Relaxed structures: V3S5

One point defect at a time was put into V3S5: S vacancy (site 1 of 10); S vacancy (site 2 of 10); S vacancy (site 6 of 10). The perfect cell has 32 atoms. Its lattice was held, and the atoms relaxed.

V3S5 (P1), spin-polarized, relaxed in r2SCAN (doubtful):
32
Lattice="3.7543 6.8895 -0.033 2.7876 -3.7409 -7.0953 -4.6054 3.1443 -7.1061" pbc="T T T"
S -0.863 1.435 -13.492
S -0.868 -1.129 -12.118
V -1.836 0.904 -11.409
S 0.086 6.476 -10.714
S -0.904 2.926 -10.635
V 0.951 1.65 -9.971
S -0.934 0.351 -9.27
S 1.921 3.667 -9.22
V 2.817 -1.125 -8.506
V -1.769 2.423 -8.511
V 3.805 2.425 -8.522
V 0.997 5.762 -8.528
S 1.938 1.089 -7.877
S 0.119 7.976 -7.899
S -0.882 4.457 -7.814
S 4.692 4.459 -7.825
V 0.955 3.145 -7.114
V 6.529 3.147 -7.125
S -0.883 1.839 -6.436
S 4.69 1.841 -6.447
S 1.923 5.178 -6.408
V 3.777 3.862 -5.754
V -1.797 3.86 -5.743
S 0.907 -0.982 -4.956
S 1.918 2.614 -5.034
S -0.913 5.905 -4.978
V 0.95 4.647 -4.325
S -0.882 3.329 -3.596
S 1.882 6.669 -3.551
V 3.737 5.393 -2.887
S 1.852 4.094 -2.185
S 0.953 0.521 -2.103

V3S5 (P1), spin-polarized, relaxed in PBEsol:
32
Lattice="3.6843 6.4289 0.1559 2.7399 -3.6871 -6.9715 -4.5565 2.7608 -6.8154" pbc="T T T"
S -0.901 1.095 -13.059
S 2.778 4.945 -11.58
V -1.837 0.502 -10.98
S -0.894 2.522 -10.281
S 0 5.62 -10.255
V 0.947 1.224 -9.607
S -0.806 -0.032 -8.923
S 1.869 3.266 -8.914
V 2.767 -1.076 -8.386
V -1.78 1.983 -8.202
V 3.71 1.973 -8.202
V 0.961 5.362 -8.23
S 1.829 0.766 -7.466
S -0.902 4.038 -7.519
S 4.588 4.029 -7.519
S 0.023 7.204 -7.31
V 0.918 2.763 -6.811
V 6.408 2.753 -6.811
S -0.894 1.462 -6.135
S 4.596 1.453 -6.135
S 1.85 4.772 -6.088
V -1.809 3.48 -5.452
V 3.681 3.47 -5.452
S 0.921 -0.947 -4.858
S 1.844 2.193 -4.764
S -0.885 5.492 -4.702
V 0.913 4.18 -4.008
S -0.934 2.869 -3.44
S 1.857 6.2 -3.31
V 3.697 4.901 -2.636
S 0.935 0.515 -2.099
S 1.944 3.646 -1.951

A neutral S vacancy (site 1 of 10) in V3S5 (P1), 32-atom cell, spin-polarized, relaxed in r2SCAN (doubtful):
31
Lattice="3.7543 6.8895 -0.033 2.7876 -3.7409 -7.0953 -4.6054 3.1443 -7.1061" pbc="T T T"
S -0.828 1.527 -13.479
S -0.866 -1.135 -12.151
V -1.775 0.944 -11.382
S -0.833 2.978 -10.694
S 0.127 6.5 -10.684
V 0.934 1.598 -10.006
S -0.94 0.318 -9.247
S 1.888 3.609 -9.227
V -1.631 2.478 -8.603
V 1.066 5.69 -8.604
V 2.828 -1.137 -8.534
V 3.779 2.407 -8.532
S 1.937 1.064 -7.899
S -0.838 4.509 -7.785
S 4.624 4.504 -7.845
V 0.97 3.128 -7.107
V 2.687 -3.584 -6.994
S -0.927 1.86 -6.453
S 4.71 1.862 -6.455
S 1.878 5.196 -6.389
V -1.794 3.894 -5.697
V 3.718 3.893 -5.721
S 0.948 -0.95 -5.014
S 1.909 2.588 -5.029
S -0.882 5.9 -4.967
V 0.962 4.612 -4.29
S -0.879 3.293 -3.599
S 1.817 6.691 -3.567
V 3.651 5.383 -3.091
S 1.905 4.074 -2.134
S 0.915 0.296 -1.989

A neutral S vacancy (site 1 of 10) in V3S5 (P1), 32-atom cell, spin-polarized, relaxed in PBEsol:
31
Lattice="3.6843 6.4289 0.1559 2.7399 -3.6871 -6.9715 -4.5565 2.7608 -6.8154" pbc="T T T"
S -0.916 1.11 -13.053
S 2.762 4.935 -11.625
V -1.852 0.522 -10.959
S -0.858 2.544 -10.282
S -0.013 5.674 -10.21
V 0.96 1.187 -9.614
S -0.873 0.023 -8.886
S 1.884 3.219 -8.902
V 2.793 -1.036 -8.405
V 1.01 5.215 -8.253
V 3.749 1.958 -8.204
V -1.767 2.062 -8.249
S 1.844 0.762 -7.459
S 4.594 4.044 -7.512
S -0.89 4.074 -7.505
V 2.709 -3.634 -6.966
V 0.902 2.741 -6.797
S -0.96 1.45 -6.184
S 4.646 1.455 -6.137
S 1.812 4.757 -6.076
V -1.828 3.465 -5.463
V 3.682 3.474 -5.445
S 0.903 -0.924 -4.881
S 1.85 2.179 -4.754
S -0.878 5.466 -4.699
V 0.91 4.159 -3.981
S -0.938 2.835 -3.446
S 1.844 6.213 -3.335
V 3.682 4.96 -2.691
S 0.92 0.453 -2.039
S 2.005 3.648 -1.922

A neutral S vacancy (site 2 of 10) in V3S5 (P1), 32-atom cell, spin-polarized, relaxed in r2SCAN (doubtful):
31
Lattice="3.7543 6.8895 -0.033 2.7876 -3.7409 -7.0953 -4.6054 3.1443 -7.1061" pbc="T T T"
V 1.844 6.243 -14.05
S -0.894 1.411 -13.523
S 2.905 5.72 -12.1
V -1.815 0.88 -11.384
S 0.118 6.394 -10.735
S -0.903 2.915 -10.647
V 0.955 1.604 -9.999
S -0.882 0.263 -9.265
S 1.896 3.663 -9.211
V 3.79 2.405 -8.567
V 2.712 -0.965 -8.453
V -1.599 2.361 -8.512
V 0.978 5.792 -8.54
S 0.118 8.219 -8.065
S 1.915 1.134 -7.849
S 4.725 4.436 -7.828
S -0.907 4.481 -7.836
V 0.952 3.165 -7.087
S -0.847 1.84 -6.394
S 4.636 1.804 -6.44
S 1.901 5.199 -6.395
V -1.791 3.889 -5.705
V 3.763 3.889 -5.716
S 1.897 2.617 -5.021
S -0.897 5.917 -4.975
S 0.961 -0.94 -4.918
V 0.951 4.642 -4.311
S -0.853 3.286 -3.61
S 1.925 6.683 -3.551
V 3.669 5.263 -3.032
S 1.84 4.018 -2.188

A neutral S vacancy (site 2 of 10) in V3S5 (P1), 32-atom cell, spin-polarized, relaxed in PBEsol:
31
Lattice="3.6843 6.4289 0.1559 2.7399 -3.6871 -6.9715 -4.5565 2.7608 -6.8154" pbc="T T T"
V 1.845 5.492 -13.589
S -0.933 1.069 -13.083
S 2.77 4.926 -11.559
V -1.851 0.493 -10.95
S -0.921 2.514 -10.265
S -0.008 5.541 -10.279
V 0.959 1.216 -9.634
S -0.788 -0.071 -8.917
S 1.874 3.272 -8.906
V 2.673 -0.92 -8.321
V -1.7 1.908 -8.206
V 3.747 1.97 -8.211
V 0.93 5.444 -8.23
S 1.82 0.854 -7.463
S -0.946 4.042 -7.533
S 4.644 4.018 -7.524
S 0.032 7.342 -7.418
V 0.897 2.803 -6.79
S -0.872 1.45 -6.122
S 4.596 1.447 -6.125
S 1.84 4.808 -6.091
V -1.828 3.474 -5.454
V 3.684 3.481 -5.465
S 0.927 -0.938 -4.806
S 1.846 2.217 -4.767
S -0.887 5.486 -4.714
V 0.921 4.199 -4.012
S -0.898 2.837 -3.439
S 1.914 6.178 -3.287
V 3.689 4.763 -2.693
S 1.924 3.556 -1.952

A neutral S vacancy (site 6 of 10) in V3S5 (P1), 32-atom cell, spin-polarized, relaxed in r2SCAN (doubtful):
31
Lattice="3.7543 6.8895 -0.033 2.7876 -3.7409 -7.0953 -4.6054 3.1443 -7.1061" pbc="T T T"
S -0.862 1.469 -13.468
S 2.901 5.673 -12.167
V -1.912 0.741 -11.518
S 0.016 6.406 -10.71
V 1.062 1.593 -9.941
S -0.96 0.558 -9.392
S 1.904 3.694 -9.222
V 0.982 5.812 -8.56
V 2.854 -1.148 -8.501
V 3.805 2.435 -8.546
V -1.89 2.405 -8.323
S 0.009 7.914 -7.879
S 1.964 1.081 -7.841
S -0.846 4.432 -7.82
S 4.709 4.466 -7.824
V 0.997 3.162 -7.1
V -0.846 10.017 -7.141
S 4.676 1.859 -6.461
S -0.828 1.835 -6.371
S 1.925 5.231 -6.415
V -1.816 3.864 -5.709
V 3.751 3.897 -5.735
S 1.904 2.621 -5.025
S -0.928 5.917 -4.958
S 0.954 -0.965 -4.922
V 0.983 4.657 -4.345
S -0.836 3.309 -3.587
S 1.903 6.676 -3.567
V 3.72 5.366 -2.911
S 1.843 4.099 -2.208
S 0.972 0.51 -2.145

A neutral S vacancy (site 6 of 10) in V3S5 (P1), 32-atom cell, spin-polarized, relaxed in PBEsol:
31
Lattice="3.6843 6.4289 0.1559 2.7399 -3.6871 -6.9715 -4.5565 2.7608 -6.8154" pbc="T T T"
S -0.909 1.115 -13.016
S 2.766 4.898 -11.587
V -1.923 0.394 -11.025
S -0.032 5.557 -10.258
V 1.069 1.165 -9.558
S -0.827 0.169 -9.04
S 1.866 3.285 -8.924
V 2.743 -1.101 -8.361
V 1.021 5.456 -8.277
V 3.711 1.986 -8.212
V -1.86 1.959 -8.098
S -0.902 4.026 -7.542
S 4.59 4.023 -7.518
S 1.86 0.754 -7.422
S -0.006 7.167 -7.262
V 2.731 -3.674 -6.971
V 0.908 2.753 -6.841
S -0.916 1.457 -6.099
S 4.594 1.458 -6.148
S 1.859 4.776 -6.131
V 3.674 3.475 -5.452
V -1.822 3.49 -5.431
S 0.952 -0.953 -4.846
S 1.82 2.217 -4.775
S -0.925 5.508 -4.68
V 0.917 4.216 -4.036
S -0.895 2.848 -3.442
S 1.892 6.196 -3.308
V 3.748 4.89 -2.628
S 0.972 0.507 -2.107
S 1.926 3.655 -1.966
